Relaxed surfaces of Ni4Pt5 (C2/m)

Miller indices refer to the conventional cell with roughly a = 8.5 Å, b = 3.8 Å, c = 8.1 Å, beta = 108.5°. A slab's termination, or an adsorbate's site, needn't be the most stable one. Unless it was free, the lattice is the bulk crystal's, which may come from another functional.

A (11-3) slab (16 Ni and 20 Pt atoms, net moment 23.9 μB), relaxed in r2SCAN:
36
Lattice="4.6201 0 0 2.2774 12.0075 0 0 0 20.8102" pbc="T T F"
Pt 1.594 2.667 7.115
Pt 1.461 5.393 7.141
Pt 3.774 6.731 7.133
Pt 6.173 10.596 7.114
Ni 3.865 1.339 7.153
Ni 3.83 4.066 7.166
Ni 6.135 8.008 7.186
Ni 3.858 9.341 7.208
Pt 3.916 11.986 7.156
Ni 2.309 1.363 9.277
Pt 4.547 2.705 9.29
Pt 2.248 4.067 9.34
Ni 4.612 5.352 9.306
Pt 4.657 7.963 9.281
Ni 4.61 10.664 9.301
Pt 2.321 12.005 9.328
Ni 2.355 6.669 9.393
Pt 2.356 9.302 9.388
Pt 3.012 0.053 11.422
Ni 3.013 2.686 11.418
Pt 0.711 1.392 11.529
Ni 5.376 4.003 11.504
Pt 3.12 5.288 11.471
Pt 5.441 6.649 11.521
Ni 3.059 7.992 11.533
Pt 5.324 9.357 11.483
Ni 3.035 10.698 11.509
Ni 1.509 0.014 13.602
Ni 3.853 1.346 13.624
Ni 1.538 5.289 13.644
Pt 1.593 2.623 13.678
Pt 3.907 3.961 13.669
Pt 3.774 6.688 13.695
Ni 6.123 8.016 13.657
Pt 3.729 9.376 13.654
Pt 6.093 10.766 13.696

A (11-3) slab with H added as an adsorbate (1 H, 32 Ni and 40 Pt atoms, net moment 47.6 μB), relaxed in r2SCAN with the first 36 atoms held:
73
Lattice="9.2402 0 0 2.2774 12.0075 0 0 0 20.8102" pbc="T T F"
Ni 3.865 1.339 5.903
Ni 8.485 1.339 5.903
Pt 1.594 2.667 5.865
Pt 6.214 2.667 5.865
Ni 3.83 4.066 5.916
Ni 8.45 4.066 5.916
Pt 1.461 5.393 5.891
Pt 6.081 5.393 5.891
Pt 3.774 6.731 5.883
Pt 8.394 6.731 5.883
Ni 6.135 8.008 5.936
Ni 10.755 8.008 5.936
Pt 6.173 10.596 5.864
Pt 10.793 10.596 5.864
Pt 3.916 11.986 5.906
Pt 8.536 11.986 5.906
Ni 3.858 9.341 5.958
Ni 8.478 9.341 5.958
Ni 2.309 1.363 8.027
Ni 6.929 1.363 8.027
Pt 4.547 2.705 8.04
Pt 9.167 2.705 8.04
Pt 4.657 7.963 8.031
Pt 9.277 7.963 8.031
Pt 2.248 4.067 8.09
Pt 6.868 4.067 8.09
Ni 4.612 5.352 8.056
Ni 9.232 5.352 8.056
Ni 2.355 6.669 8.143
Ni 6.975 6.669 8.143
Pt 2.356 9.302 8.138
Pt 6.976 9.302 8.138
Ni 4.61 10.664 8.051
Ni 9.23 10.664 8.051
Pt 2.321 12.005 8.078
Pt 6.941 12.005 8.078
Pt 3.015 0.061 10.187
Pt 7.631 0.058 10.169
Ni 3.014 2.691 10.168
Ni 7.634 2.691 10.166
Pt 3.121 5.297 10.217
Pt 7.735 5.295 10.219
Pt 5.338 9.38 10.244
Pt 9.944 9.362 10.23
Pt 0.716 1.394 10.276
Pt 5.331 1.393 10.282
Ni 5.372 4.01 10.252
Ni 9.993 4.008 10.251
Pt 5.442 6.666 10.274
Pt 10.064 6.654 10.268
Ni 3.068 8.006 10.286
Ni 7.681 8 10.278
Ni 3.04 10.704 10.258
Ni 7.647 10.707 10.254
Ni 1.494 0.026 12.349
Ni 6.141 0.026 12.357
Ni 3.852 1.375 12.379
Ni 8.469 1.358 12.369
Pt 1.588 2.637 12.425
Pt 6.212 2.64 12.422
Pt 3.903 3.975 12.421
Pt 8.524 3.972 12.419
Ni 1.537 5.302 12.394
Ni 6.158 5.305 12.397
Pt 3.775 6.694 12.444
Pt 8.399 6.692 12.442
Ni 6.124 8.012 12.404
Ni 10.741 8.023 12.405
Pt 3.725 9.381 12.398
Pt 8.354 9.382 12.395
Pt 10.713 10.77 12.444
Pt 6.103 10.795 12.524
H 6.276 11.021 14.057

A (11-3) slab with H added as an adsorbate (1 H, 32 Ni and 40 Pt atoms, net moment 47.1 μB), relaxed in r2SCAN with the first 36 atoms held:
73
Lattice="9.2402 0 0 2.2774 12.0075 0 0 0 20.8102" pbc="T T F"
Ni 3.865 1.339 5.903
Ni 8.485 1.339 5.903
Pt 1.594 2.667 5.865
Pt 6.214 2.667 5.865
Ni 3.83 4.066 5.916
Ni 8.45 4.066 5.916
Pt 1.461 5.393 5.891
Pt 6.081 5.393 5.891
Pt 3.774 6.731 5.883
Pt 8.394 6.731 5.883
Ni 6.135 8.008 5.936
Ni 10.755 8.008 5.936
Pt 6.173 10.596 5.864
Pt 10.793 10.596 5.864
Pt 3.916 11.986 5.906
Pt 8.536 11.986 5.906
Ni 3.858 9.341 5.958
Ni 8.478 9.341 5.958
Ni 2.309 1.363 8.027
Ni 6.929 1.363 8.027
Pt 4.547 2.705 8.04
Pt 9.167 2.705 8.04
Pt 4.657 7.963 8.031
Pt 9.277 7.963 8.031
Pt 2.248 4.067 8.09
Pt 6.868 4.067 8.09
Ni 4.612 5.352 8.056
Ni 9.232 5.352 8.056
Ni 2.355 6.669 8.143
Ni 6.975 6.669 8.143
Pt 2.356 9.302 8.138
Pt 6.976 9.302 8.138
Ni 4.61 10.664 8.051
Ni 9.23 10.664 8.051
Pt 2.321 12.005 8.078
Pt 6.941 12.005 8.078
Pt 3.011 0.054 10.17
Pt 7.633 0.055 10.173
Ni 3.009 2.687 10.166
Ni 7.629 2.688 10.165
Ni 5.372 4.005 10.249
Ni 9.997 4.01 10.248
Pt 3.12 5.284 10.22
Pt 7.738 5.293 10.218
Pt 5.317 9.359 10.229
Pt 9.942 9.358 10.23
Pt 0.71 1.4 10.276
Pt 5.329 1.396 10.276
Pt 5.431 6.652 10.287
Pt 10.073 6.651 10.291
Ni 3.059 7.995 10.276
Ni 7.676 7.993 10.283
Ni 3.031 10.705 10.254
Ni 7.653 10.702 10.256
Ni 1.495 0.019 12.351
Ni 6.118 0.014 12.35
Ni 3.845 1.345 12.372
Ni 8.468 1.354 12.373
Pt 1.583 2.625 12.425
Pt 6.207 2.617 12.429
Pt 3.901 3.941 12.413
Pt 8.508 3.963 12.416
Ni 1.496 5.291 12.433
Ni 6.15 5.288 12.393
Pt 8.371 6.689 12.444
Ni 6.116 8.031 12.403
Ni 10.699 8.046 12.435
Pt 3.726 9.402 12.396
Pt 8.343 9.382 12.402
Pt 6.085 10.765 12.446
Pt 10.703 10.768 12.447
Pt 3.803 6.687 12.475
H 2.305 6.684 13.291

A (11-3) slab with CO added as an adsorbate (1 C, 32 Ni, 1 O and 40 Pt atoms, net moment 46.6 μB), relaxed in r2SCAN with the first 36 atoms held:
74
Lattice="9.2402 0 0 2.2774 12.0075 0 0 0 20.8102" pbc="T T F"
Ni 3.865 1.339 5.903
Ni 8.485 1.339 5.903
Pt 1.594 2.667 5.865
Pt 6.214 2.667 5.865
Ni 3.83 4.066 5.916
Ni 8.45 4.066 5.916
Pt 1.461 5.393 5.891
Pt 6.081 5.393 5.891
Pt 3.774 6.731 5.883
Pt 8.394 6.731 5.883
Ni 6.135 8.008 5.936
Ni 10.755 8.008 5.936
Pt 6.173 10.596 5.864
Pt 10.793 10.596 5.864
Pt 3.916 11.986 5.906
Pt 8.536 11.986 5.906
Ni 3.858 9.341 5.958
Ni 8.478 9.341 5.958
Ni 2.309 1.363 8.027
Ni 6.929 1.363 8.027
Pt 4.547 2.705 8.04
Pt 9.167 2.705 8.04
Pt 4.657 7.963 8.031
Pt 9.277 7.963 8.031
Pt 2.248 4.067 8.09
Pt 6.868 4.067 8.09
Ni 4.612 5.352 8.056
Ni 9.232 5.352 8.056
Ni 2.355 6.669 8.143
Ni 6.975 6.669 8.143
Pt 2.356 9.302 8.138
Pt 6.976 9.302 8.138
Ni 4.61 10.664 8.051
Ni 9.23 10.664 8.051
Pt 2.321 12.005 8.078
Pt 6.941 12.005 8.078
Pt 3.014 0.05 10.171
Pt 7.64 0.044 10.169
Ni 3.01 2.686 10.165
Ni 7.634 2.687 10.164
Ni 9.994 4.005 10.25
Pt 3.127 5.287 10.216
Pt 7.741 5.3 10.22
Pt 5.294 9.358 10.239
Pt 9.958 9.354 10.241
Pt 0.715 1.393 10.275
Pt 5.333 1.395 10.274
Ni 5.372 4.008 10.251
Pt 5.432 6.658 10.285
Pt 10.085 6.656 10.259
Ni 3.065 7.993 10.264
Ni 7.684 7.995 10.282
Ni 3.035 10.699 10.267
Ni 7.657 10.696 10.256
Ni 1.515 0.02 12.358
Ni 6.121 0.02 12.352
Ni 3.859 1.347 12.372
Ni 8.475 1.367 12.371
Pt 1.593 2.62 12.427
Pt 6.213 2.62 12.425
Pt 3.908 3.954 12.416
Pt 8.518 3.965 12.416
Ni 1.522 5.268 12.376
Ni 6.164 5.297 12.393
Pt 8.409 6.691 12.441
Ni 6.158 8.017 12.402
Ni 10.742 8.046 12.426
Pt 8.362 9.382 12.404
Pt 6.098 10.761 12.442
Pt 10.7 10.807 12.444
Pt 3.788 6.655 12.526
Pt 3.751 9.4 12.497
C 2.816 7.98 13.808
O 2.773 8.001 14.986

A (11-3) slab with CO added as an adsorbate (1 C, 32 Ni, 1 O and 40 Pt atoms, net moment 46.1 μB), relaxed in r2SCAN with the first 36 atoms held:
74
Lattice="9.2402 0 0 2.2774 12.0075 0 0 0 20.8102" pbc="T T F"
Ni 3.865 1.339 5.903
Ni 8.485 1.339 5.903
Pt 1.594 2.667 5.865
Pt 6.214 2.667 5.865
Ni 3.83 4.066 5.916
Ni 8.45 4.066 5.916
Pt 1.461 5.393 5.891
Pt 6.081 5.393 5.891
Pt 3.774 6.731 5.883
Pt 8.394 6.731 5.883
Ni 6.135 8.008 5.936
Ni 10.755 8.008 5.936
Pt 6.173 10.596 5.864
Pt 10.793 10.596 5.864
Pt 3.916 11.986 5.906
Pt 8.536 11.986 5.906
Ni 3.858 9.341 5.958
Ni 8.478 9.341 5.958
Ni 2.309 1.363 8.027
Ni 6.929 1.363 8.027
Pt 4.547 2.705 8.04
Pt 9.167 2.705 8.04
Pt 4.657 7.963 8.031
Pt 9.277 7.963 8.031
Pt 2.248 4.067 8.09
Pt 6.868 4.067 8.09
Ni 4.612 5.352 8.056
Ni 9.232 5.352 8.056
Ni 2.355 6.669 8.143
Ni 6.975 6.669 8.143
Pt 2.356 9.302 8.138
Pt 6.976 9.302 8.138
Ni 4.61 10.664 8.051
Ni 9.23 10.664 8.051
Pt 2.321 12.005 8.078
Pt 6.941 12.005 8.078
Pt 3.015 0.057 10.176
Pt 7.635 0.06 10.165
Ni 3.014 2.685 10.174
Ni 7.635 2.692 10.17
Pt 3.119 5.291 10.218
Pt 7.735 5.3 10.216
Pt 5.326 9.374 10.239
Pt 9.942 9.367 10.227
Pt 0.716 1.389 10.278
Pt 5.327 1.391 10.277
Ni 5.371 4.008 10.251
Ni 9.987 4.009 10.25
Pt 5.443 6.663 10.274
Pt 10.067 6.658 10.272
Ni 3.065 8 10.285
Ni 7.68 8.005 10.279
Ni 3.049 10.7 10.254
Ni 7.645 10.71 10.252
Ni 6.161 0.024 12.347
Ni 1.542 0.044 12.384
Ni 3.802 1.351 12.407
Ni 8.464 1.361 12.368
Pt 6.204 2.633 12.423
Pt 1.561 2.685 12.413
Pt 3.902 3.958 12.415
Pt 8.496 3.982 12.421
Ni 1.52 5.313 12.397
Ni 6.147 5.307 12.398
Pt 3.775 6.676 12.448
Pt 8.394 6.694 12.444
Ni 6.125 8.024 12.407
Ni 10.737 8.01 12.407
Pt 3.713 9.353 12.397
Pt 8.362 9.38 12.399
Pt 10.725 10.775 12.436
Pt 6.11 10.743 12.548
C 3.091 0.212 13.751
O 2.907 0.298 14.91

A (11-3) slab with CO added as an adsorbate (1 C, 32 Ni, 1 O and 40 Pt atoms, net moment 45.9 μB), relaxed in r2SCAN with the first 36 atoms held:
74
Lattice="9.2402 0 0 2.2774 12.0075 0 0 0 20.8102" pbc="T T F"
Ni 3.865 1.339 5.903
Ni 8.485 1.339 5.903
Pt 1.594 2.667 5.865
Pt 6.214 2.667 5.865
Ni 3.83 4.066 5.916
Ni 8.45 4.066 5.916
Pt 1.461 5.393 5.891
Pt 6.081 5.393 5.891
Pt 3.774 6.731 5.883
Pt 8.394 6.731 5.883
Ni 6.135 8.008 5.936
Ni 10.755 8.008 5.936
Pt 6.173 10.596 5.864
Pt 10.793 10.596 5.864
Pt 3.916 11.986 5.906
Pt 8.536 11.986 5.906
Ni 3.858 9.341 5.958
Ni 8.478 9.341 5.958
Ni 2.309 1.363 8.027
Ni 6.929 1.363 8.027
Pt 4.547 2.705 8.04
Pt 9.167 2.705 8.04
Pt 4.657 7.963 8.031
Pt 9.277 7.963 8.031
Pt 2.248 4.067 8.09
Pt 6.868 4.067 8.09
Ni 4.612 5.352 8.056
Ni 9.232 5.352 8.056
Ni 2.355 6.669 8.143
Ni 6.975 6.669 8.143
Pt 2.356 9.302 8.138
Pt 6.976 9.302 8.138
Ni 4.61 10.664 8.051
Ni 9.23 10.664 8.051
Pt 2.321 12.005 8.078
Pt 6.941 12.005 8.078
Pt 3.016 0.047 10.177
Pt 7.629 0.057 10.168
Ni 3.013 2.686 10.165
Ni 7.631 2.691 10.167
Ni 5.376 4.015 10.249
Ni 9.991 4.007 10.249
Pt 3.111 5.291 10.219
Pt 7.735 5.282 10.221
Pt 5.443 6.63 10.25
Pt 5.338 9.339 10.245
Pt 9.94 9.358 10.228
Pt 0.711 1.395 10.274
Pt 5.33 1.406 10.279
Pt 10.039 6.649 10.286
Ni 3.054 7.992 10.281
Ni 7.67 7.989 10.272
Ni 3.041 10.696 10.259
Ni 7.654 10.706 10.252
Ni 1.5 0.015 12.35
Ni 6.116 0.023 12.352
Ni 8.47 1.348 12.372
Ni 3.854 1.361 12.375
Pt 1.597 2.62 12.425
Pt 6.206 2.642 12.423
Pt 8.534 3.934 12.411
Pt 3.896 3.976 12.42
Ni 1.523 5.298 12.397
Ni 6.128 5.347 12.44
Pt 3.722 6.695 12.436
Ni 6.086 8.011 12.445
Ni 10.73 8.032 12.403
Pt 3.731 9.38 12.405
Pt 8.357 9.417 12.393
Pt 10.712 10.767 12.441
Pt 8.411 6.69 12.503
Pt 6.08 10.762 12.45
C 6.71 6.749 13.722
O 6.616 6.675 14.895

A (11-3) slab (20 Ni and 25 Pt atoms, net moment 29.6 μB), relaxed in r2SCAN:
45
Lattice="4.6201 0 0 2.2774 12.0075 0 0 0 22.9914" pbc="T T F"
Pt 1.585 2.665 7.109
Pt 3.785 6.72 7.116
Pt 6.166 10.587 7.101
Ni 3.862 1.347 7.152
Ni 3.832 4.063 7.173
Pt 1.467 5.393 7.154
Ni 1.519 8.008 7.18
Ni 3.862 9.334 7.189
Pt 3.911 11.987 7.154
Ni 2.306 1.349 9.264
Pt 4.549 2.705 9.29
Pt 2.261 4.061 9.341
Ni 4.613 5.35 9.32
Pt 4.662 7.961 9.287
Ni 4.608 10.666 9.306
Pt 2.309 12.003 9.325
Ni 2.34 6.674 9.357
Pt 2.363 9.301 9.365
Pt 3.005 0.064 11.449
Ni 3.032 2.69 11.434
Pt 0.707 1.405 11.521
Pt 3.131 5.296 11.47
Pt 5.453 6.638 11.543
Ni 3.07 8 11.489
Pt 5.368 9.355 11.496
Ni 3.045 10.71 11.502
Ni 0.806 4.012 11.558
Ni 1.498 0.028 13.635
Pt 3.752 9.408 13.627
Ni 3.845 1.352 13.671
Pt 1.577 2.641 13.65
Pt 3.909 3.997 13.701
Ni 1.532 5.353 13.728
Pt 3.806 6.707 13.666
Ni 6.128 8.043 13.686
Pt 6.074 10.749 13.704
Pt 2.371 1.309 15.837
Ni 4.626 2.639 15.819
Ni 4.596 5.355 15.84
Pt 2.205 6.723 15.838
Ni 2.254 9.375 15.803
Ni 4.597 10.702 15.811
Pt 2.253 4.037 15.882
Pt 4.569 8.123 15.891
Pt 2.33 11.99 15.875

A (310) slab (20 Ni and 25 Pt atoms, net moment 29.6 μB), relaxed in r2SCAN:
45
Lattice="7.0438 0 0 1.5141 7.8898 0 0 0 23.0683" pbc="T T F"
Pt 1.96 2.316 7.128
Pt 4.501 3.226 7.128
Pt 4.068 0.598 7.19
Ni 6.545 1.422 7.218
Ni 7.018 4.108 7.204
Ni 2.532 4.954 7.227
Pt 5.007 5.808 7.208
Pt 7.589 6.68 7.235
Ni 3.025 7.589 7.242
Ni 3.551 2.019 9.326
Pt 6.014 2.92 9.29
Pt 1.508 3.829 9.306
Ni 5.551 0.286 9.355
Pt 1.019 1.157 9.375
Ni 4.023 4.654 9.352
Ni 6.558 5.548 9.376
Pt 2.062 6.389 9.413
Pt 4.607 7.303 9.438
Pt 5.057 1.733 11.534
Ni 0.508 2.624 11.514
Pt 3.004 3.454 11.462
Pt 5.524 4.406 11.471
Ni 1.019 5.213 11.524
Ni 3.566 6.143 11.544
Pt 0.067 0.012 11.606
Ni 2.563 0.842 11.555
Pt 6.105 6.95 11.597
Pt 7.022 4.052 13.63
Ni 6.564 1.447 13.742
Pt 2.052 2.309 13.693
Ni 4.564 3.18 13.713
Pt 2.523 4.967 13.656
Ni 5.071 5.808 13.692
Ni 7.605 6.702 13.717
Pt 4.101 0.546 13.778
Pt 3.077 7.526 13.763
Ni 1.56 3.767 15.826
Pt 4.04 4.676 15.833
Ni 2.053 6.402 15.841
Pt 5.614 0.24 15.94
Pt 1.111 1.15 15.94
Ni 3.569 2.044 15.85
Pt 6.047 2.868 15.878
Pt 6.622 5.548 15.861
Ni 4.611 7.248 15.864

A (11-2) slab (16 Ni and 20 Pt atoms, net moment 23 μB), relaxed in r2SCAN:
36
Lattice="4.6201 0 0 0.7477 9.6057 0 0 0 24.8495" pbc="T T F"
Ni 4.652 4.984 7.417
Pt 2.249 3.762 7.564
Pt 4.561 2.508 7.74
Ni 2.293 1.221 8.072
Pt 0.762 9.538 8.338
Ni 3.033 8.344 8.652
Pt 0.777 6.98 8.855
Pt 3.05 5.737 9.153
Ni 0.776 4.415 9.604
Ni 3.102 3.105 9.886
Pt 0.73 1.808 10.211
Pt 3.011 0.512 10.446
Ni 1.502 8.787 10.769
Pt 3.838 7.502 11.055
Ni 1.538 6.221 11.346
Pt 3.916 4.902 11.689
Pt 1.585 3.584 11.936
Ni 3.856 2.326 12.29
Ni 1.543 1.015 12.56
Pt 4.561 9.363 12.914
Pt 2.231 8.045 13.16
Ni 4.609 6.725 13.504
Pt 2.308 5.444 13.794
Ni 4.644 4.159 14.08
Pt 2.388 2.829 14.403
Pt 4.669 1.533 14.639
Ni 2.296 0.236 14.964
Ni 0.751 8.532 15.245
Pt 3.096 7.209 15.696
Pt 0.749 5.967 15.994
Ni 3.114 4.603 16.197
Pt 0.764 3.409 16.512
Ni 3.106 2.12 16.777
Pt 0.838 0.833 17.109
Pt 3.897 9.184 17.285
Ni 1.494 7.963 17.432

A (001) slab (8 Ni and 10 Pt atoms, net moment 10.9 μB), relaxed in r2SCAN:
18
Lattice="3.7597 0 0 -1.8798 4.2204 0 0 0 28.611" pbc="T T F"
Ni 0 1.729 7.332
Pt 1.88 3.376 7.879
Pt 1.88 0.871 8.747
Ni 0 2.539 9.679
Pt 0 0.008 10.499
Ni 1.88 1.684 11.327
Pt 0 3.292 12.197
Pt 0 0.798 13.08
Ni 1.88 2.507 13.876
Ni 1.88 0.02 14.735
Pt 0 1.729 15.531
Pt 1.88 3.455 16.414
Ni 1.88 0.843 17.284
Pt 0 2.519 18.112
Ni 1.88 4.209 18.932
Pt 1.88 1.656 19.864
Pt 0 3.371 20.732
Ni 0 0.798 21.279
